Relaxed structures: AgRhGeS4

In AgRhGeS4, one S atom in 16 (next to 1 Ag, 1 Ge and 2 Rh) was replaced by P, As or Sb. All runs used one cell of 28 atoms, in which the atoms and the lattice relaxed.

AgRhGeS4 (Imma), relaxed in r2SCAN+D3(BJ)-ATM:
{"group": "Imma", "cell": {"a": 7.177, "b": 7.247, "c": 10.012}, "sites": [["Ag", "4e", 0, 0.25, 0.3821], ["Ge", "4d", 0.25, 0.25, 0.75], ["Rh", "4a", 0, 0, 0], ["S", "8h", 0, 0.0217, 0.7639], ["S", "8i", 0.2141, 0.25, 0.9869]]}

AgRhGeS4 (Imma), relaxed in HSE06:
{"group": "Imma", "cell": {"a": 7.185, "b": 7.258, "c": 10.027}, "sites": [["Ag", "4e", 0, 0.25, 0.3814], ["Ge", "4d", 0.25, 0.25, 0.75], ["Rh", "4a", 0, 0, 0], ["S", "8h", 0, 0.0238, 0.7649], ["S", "8i", 0.2124, 0.25, 0.9856]]}

AgRhGeS4 (Imma), relaxed in HSEsol:
{"group": "Imma", "cell": {"a": 7.112, "b": 7.188, "c": 9.927}, "sites": [["Ag", "4e", 0, 0.25, 0.3815], ["Ge", "4d", 0.25, 0.25, 0.75], ["Rh", "4a", 0, 0, 0], ["S", "8h", 0, 0.0227, 0.7645], ["S", "8i", 0.213, 0.25, 0.9863]]}

P substituting for S (next to 1 Ag, 1 Ge and 2 Rh) in AgRhGeS4 (Imma), 1 in 16, spin-polarized, relaxed in r2SCAN:
28
Lattice="-7.1957 0 -0.0432 0 -7.3 0 0.0604 0 10.0501" pbc="T T T"
P -5.744 -5.475 0.079
S -1.531 -5.475 0.121
Ag -3.668 -1.825 1.182
S -7.161 -7.148 2.312
S -7.161 -3.802 2.312
Ge -5.288 -5.475 2.43
Ge -1.723 -5.475 2.516
S -3.521 -7.151 2.654
S -3.521 -3.799 2.654
Ag -7.168 -1.825 3.786
S -5.086 -5.475 4.836
S -2.019 -5.475 4.897
Rh -3.557 -7.296 5.015
Rh -3.557 -3.654 5.015
S -5.096 -1.825 5.123
S -2.024 -1.825 5.17
Ag -7.136 -5.475 6.17
S -3.578 -3.497 7.384
S -3.578 -0.153 7.384
Ge -5.365 -1.825 7.494
Ge -1.769 -1.825 7.556
S 0.038 -3.483 7.665
S 0.038 -0.167 7.665
Ag -3.611 -5.475 8.892
S -5.623 -1.825 9.871
S -1.573 -1.825 9.896
Rh -7.12 -7.29 9.99
Rh -7.12 -3.66 9.99

P substituting for S (next to 1 Ag, 1 Ge and 2 Rh) in AgRhGeS4 (Imma), 1 in 16, spin-polarized, relaxed in PBEsol:
28
Lattice="-7.1243 0 -0.0444 0 -7.2499 0 0.062 0 9.9665" pbc="T T T"
P -5.679 -5.437 0.059
S -1.507 -5.437 0.108
Ag -3.629 -1.812 1.179
S -7.085 -7.111 2.288
S -7.085 -3.764 2.288
Ge -5.24 -5.437 2.402
Ge -1.709 -5.437 2.496
S -3.488 -7.114 2.635
S -3.488 -3.761 2.635
Ag -7.096 -1.812 3.746
S -5.031 -5.437 4.807
S -2.007 -5.437 4.871
Rh -3.524 -7.247 4.974
Rh -3.524 -3.628 4.974
S -5.041 -1.812 5.065
S -2.011 -1.812 5.11
Ag -7.068 -5.437 6.124
S -3.541 -3.485 7.318
S -3.541 -0.14 7.318
Ge -5.312 -1.812 7.433
Ge -1.754 -1.812 7.491
S 0.037 -3.473 7.607
S 0.037 -0.152 7.607
Ag -3.55 -5.437 8.801
S -5.569 -1.812 9.803
S -1.546 -1.812 9.833
Rh -7.054 -7.245 9.907
Rh -7.054 -3.629 9.907

P substituting for S (next to 1 Ag, 1 Ge and 2 Rh) in AgRhGeS4 (Imma), 1 in 16, spin-polarized, relaxed in r2SCAN+D3(BJ)-ATM:
28
Lattice="-7.1684 0 -0.0449 0 -7.2721 0 0.0628 0 10.0092" pbc="T T T"
P -5.718 -5.454 0.075
S -1.528 -5.454 0.12
Ag -3.657 -1.818 1.178
S -7.13 -7.123 2.304
S -7.13 -3.785 2.304
Ge -5.265 -5.454 2.418
Ge -1.714 -5.454 2.506
S -3.505 -7.125 2.638
S -3.505 -3.783 2.638
Ag -7.14 -1.818 3.771
S -5.069 -5.454 4.815
S -2.007 -5.454 4.878
Rh -3.543 -7.268 4.994
Rh -3.543 -3.64 4.994
S -5.079 -1.818 5.099
S -2.013 -1.818 5.148
Ag -7.108 -5.454 6.141
S -3.564 -3.485 7.357
S -3.564 -0.151 7.357
Ge -5.345 -1.818 7.462
Ge -1.763 -1.818 7.526
S 0.037 -3.471 7.63
S 0.037 -0.165 7.63
Ag -3.59 -5.454 8.856
S -5.596 -1.818 9.828
Rh -7.091 -7.263 9.947
Rh -7.091 -3.645 9.947
S -1.568 -1.818 9.858

As substituting for S (next to 1 Ag, 1 Ge and 2 Rh) in AgRhGeS4 (Imma), 1 in 16, spin-polarized, relaxed in r2SCAN:
28
Lattice="-7.2063 0 -0.0662 0 -7.3294 0 0.0924 0 10.0816" pbc="T T T"
As -5.666 -5.497 0.015
S -1.511 -5.497 0.14
Ag -3.724 -1.832 1.192
S -7.161 -7.177 2.294
S -7.161 -3.817 2.294
Ge -5.261 -5.497 2.46
Ge -1.703 -5.497 2.533
S -3.505 -7.18 2.665
S -3.505 -3.814 2.665
Ag -7.161 -1.832 3.766
S -5.081 -5.497 4.852
S -2.011 -5.497 4.915
Rh -3.547 -3.663 5.024
Rh -3.547 -0.001 5.024
S -5.089 -1.832 5.122
S -2.014 -1.832 5.178
Ag -7.146 -5.497 6.185
S -3.578 -3.496 7.384
S -3.578 -0.168 7.384
Ge -5.384 -1.832 7.497
Ge -1.772 -1.832 7.574
S 0.036 -3.492 7.7
S 0.036 -0.173 7.7
Ag -3.401 -5.497 8.797
S -5.631 -1.832 9.878
S -1.587 -1.832 9.926
Rh 0.076 -3.643 10.066
Rh 0.076 -0.021 10.066

As substituting for S (next to 1 Ag, 1 Ge and 2 Rh) in AgRhGeS4 (Imma), 1 in 16, spin-polarized, relaxed in PBEsol:
28
Lattice="-7.1362 0 -0.0653 0 -7.274 0 0.0911 0 10.0027" pbc="T T T"
As -5.6 -5.456 -0.002
S -1.489 -5.456 0.128
Ag -3.681 -1.819 1.189
S -7.088 -7.135 2.272
S -7.088 -3.776 2.272
Ge -5.221 -5.456 2.438
Ge -1.696 -5.456 2.514
S -3.476 -7.14 2.649
S -3.476 -3.771 2.649
Ag -7.09 -1.819 3.731
S -5.029 -5.456 4.83
S -2.001 -5.456 4.89
Rh -3.515 -3.635 4.986
Rh -3.515 -0.002 4.986
S -5.036 -1.819 5.07
S -2.001 -1.819 5.119
Ag 0.055 -5.456 6.209
S -3.542 -3.482 7.321
S -3.542 -0.155 7.321
Ge -5.332 -1.819 7.442
Ge -1.756 -1.819 7.512
S 0.034 -3.48 7.647
S 0.034 -0.157 7.647
Ag -3.348 -5.456 8.711
S -5.577 -1.819 9.818
S -1.563 -1.819 9.865
Rh 0.068 -3.612 9.99
Rh 0.068 -0.025 9.99

As substituting for S (next to 1 Ag, 1 Ge and 2 Rh) in AgRhGeS4 (Imma), 1 in 16, spin-polarized, relaxed in r2SCAN+D3(BJ)-ATM:
28
Lattice="-7.1776 0 -0.0679 0 -7.3018 0 0.0949 0 10.0407" pbc="T T T"
As -5.639 -5.476 0.011
S -1.508 -5.476 0.14
Ag -3.712 -1.825 1.188
S -7.128 -7.151 2.287
S -7.128 -3.802 2.287
Ge -5.239 -5.476 2.447
Ge -1.694 -5.476 2.524
S -3.488 -7.155 2.65
S -3.488 -3.798 2.65
Ag -7.132 -1.825 3.75
S -5.062 -5.476 4.831
S -1.999 -5.476 4.896
Rh -3.532 -3.65 5.003
Rh -3.532 -0.001 5.003
S -5.071 -1.825 5.098
S -2.002 -1.825 5.156
Ag -7.116 -5.476 6.157
S -3.564 -3.484 7.358
S -3.564 -0.167 7.358
Ge -5.363 -1.825 7.463
Ge -1.766 -1.825 7.544
S 0.035 -3.48 7.664
S 0.035 -0.171 7.664
Ag -3.381 -5.476 8.76
S -5.602 -1.825 9.836
S -1.581 -1.825 9.888
Rh 0.078 -3.629 10.025
Rh 0.078 -0.022 10.025

As substituting for S (next to 1 Ag, 1 Ge and 2 Rh) in AgRhGeS4 (Imma), 1 in 16, spin-polarized, relaxed in HSEsol:
28
Lattice="-7.1145 0 -0.0691 0 -7.2661 0 0.0968 0 9.9266" pbc="T T T"
As -5.609 -5.45 0.016
S -1.482 -5.45 0.136
Ag -3.677 -1.817 1.174
S -7.064 -7.103 2.261
S -7.064 -3.796 2.261
Ge -5.194 -5.45 2.427
Ge -1.677 -5.45 2.492
S -3.457 -7.11 2.616
S -3.457 -3.789 2.616
Ag -7.069 -1.817 3.7
S -5.004 -5.45 4.778
S -1.992 -5.45 4.833
Rh -3.497 -3.632 4.942
Rh -3.497 -0.001 4.942
S -5.01 -1.817 5.04
S -1.995 -1.817 5.099
Ag 0.056 -5.45 6.162
S -3.526 -3.458 7.277
S -3.526 -0.175 7.277
Ge -5.313 -1.817 7.376
Ge -1.746 -1.817 7.454
S 0.038 -3.453 7.578
S 0.038 -0.18 7.578
Ag -3.347 -5.45 8.649
S -5.569 -1.817 9.722
S -1.544 -1.817 9.777
Rh 0.072 -3.603 9.909
Rh 0.072 -0.03 9.909

Sb substituting for S (next to 1 Ag, 1 Ge and 2 Rh) in AgRhGeS4 (Imma), 1 in 16, spin-polarized, relaxed in r2SCAN:
28
Lattice="-7.2505 0 -0.1071 0 -7.3632 0 0.1497 0 10.1382" pbc="T T T"
S -1.497 -5.522 0.155
Ag -3.835 -1.841 1.205
S -7.193 -7.213 2.256
S -7.193 -3.832 2.256
Ge -5.2 -5.522 2.519
Ge -1.669 -5.522 2.557
S -3.483 -7.221 2.689
S -3.483 -3.823 2.689
Ag -7.17 -1.841 3.741
S -5.079 -5.522 4.885
S -2 -5.522 4.94
Rh -3.533 -3.671 5.045
Rh -3.533 -0.011 5.045
S -5.084 -1.841 5.126
S -1.998 -1.841 5.197
Ag 0.065 -5.522 6.299
S -3.576 -3.499 7.391
S -3.576 -0.183 7.391
Ge -5.423 -1.841 7.504
Ge -1.78 -1.841 7.617
S 0.044 -3.499 7.749
S 0.044 -0.183 7.749
Ag -3.137 -5.522 8.68
S -5.663 -1.841 9.89
Sb -5.445 -5.522 10.044
S -1.64 -1.841 9.962
Rh 0.088 -3.626 10.119
Rh 0.088 -0.055 10.119

Sb substituting for S (next to 1 Ag, 1 Ge and 2 Rh) in AgRhGeS4 (Imma), 1 in 16, spin-polarized, relaxed in PBEsol:
28
Lattice="-7.161 0 -0.0947 0 -7.3165 0 0.1317 0 10.0613" pbc="T T T"
S -1.463 -5.487 0.142
Ag -3.764 -1.829 1.208
S -7.11 -7.175 2.251
S -7.11 -3.8 2.251
Ge -5.197 -5.487 2.503
Ge -1.686 -5.487 2.538
S -3.466 -7.186 2.674
S -3.466 -3.789 2.674
Ag -7.087 -1.829 3.71
S -5.027 -5.487 4.874
S -1.994 -5.487 4.917
Rh -3.503 -3.647 5.009
Rh -3.503 -0.011 5.009
S -5.029 -1.829 5.084
S -1.986 -1.829 5.137
Ag 0.048 -5.487 6.275
S -3.534 -3.488 7.33
S -3.534 -0.17 7.33
Ge -5.358 -1.829 7.463
Ge -1.761 -1.829 7.552
S 0.036 -3.491 7.705
S 0.036 -0.167 7.705
Ag -3.085 -5.487 8.594
S -5.601 -1.829 9.849
S -1.612 -1.829 9.91
Sb -5.367 -5.487 9.953
Rh 0.069 -3.598 10.051
Rh 0.069 -0.06 10.051

Sb substituting for S (next to 1 Ag, 1 Ge and 2 Rh) in AgRhGeS4 (Imma), 1 in 16, spin-polarized, relaxed in r2SCAN+D3(BJ)-ATM:
28
Lattice="-7.2145 0 -0.1066 0 -7.3392 0 0.1489 0 10.0981" pbc="T T T"
S -1.49 -5.504 0.157
Ag -3.817 -1.835 1.205
S -7.154 -7.189 2.253
S -7.154 -3.82 2.253
Ge -5.186 -5.504 2.505
Ge -1.665 -5.504 2.549
S -3.466 -7.199 2.674
S -3.466 -3.81 2.674
Ag -7.133 -1.835 3.726
S -5.059 -5.504 4.865
S -1.987 -5.504 4.923
Rh -3.517 -3.659 5.024
Rh -3.517 -0.011 5.024
S -5.063 -1.835 5.104
S -1.984 -1.835 5.175
Ag 0.065 -5.504 6.276
S -3.561 -3.488 7.364
S -3.561 -0.182 7.364
Ge -5.397 -1.835 7.474
Ge -1.772 -1.835 7.586
S 0.041 -3.489 7.717
S 0.041 -0.18 7.717
Ag -3.11 -5.504 8.638
S -5.629 -1.835 9.851
S -1.633 -1.835 9.927
Sb -5.407 -5.504 9.996
Rh 0.088 -3.614 10.081
Rh 0.088 -0.056 10.081

Sb substituting for S (next to 1 Ag, 1 Ge and 2 Rh) in AgRhGeS4 (Imma), 1 in 16, spin-polarized, relaxed in HSE06:
28
Lattice="-7.2332 0 -0.1061 0 -7.3679 0 0.1487 0 10.0889" pbc="T T T"
Sb -5.613 -5.526 -0.082
S -1.487 -5.526 0.159
Ag -3.814 -1.842 1.194
S -7.177 -7.2 2.244
S -7.177 -3.852 2.244
Ge -5.179 -5.526 2.509
Ge -1.657 -5.526 2.543
S -3.471 -7.211 2.677
S -3.471 -3.841 2.677
Ag -7.156 -1.842 3.717
S -5.051 -5.526 4.856
S -2.008 -5.526 4.905
Rh -3.523 -3.674 5.021
Rh -3.523 -0.01 5.021
S -5.057 -1.842 5.113
S -2.007 -1.842 5.184
Ag 0.065 -5.526 6.274
S -3.569 -3.485 7.361
S -3.569 -0.199 7.361
Ge -5.411 -1.842 7.468
Ge -1.775 -1.842 7.573
S 0.043 -3.483 7.712
S 0.043 -0.201 7.712
Ag -3.141 -5.526 8.634
S -5.666 -1.842 9.834
S -1.609 -1.842 9.908
Rh 0.079 -3.62 10.066
Rh 0.079 -0.064 10.066
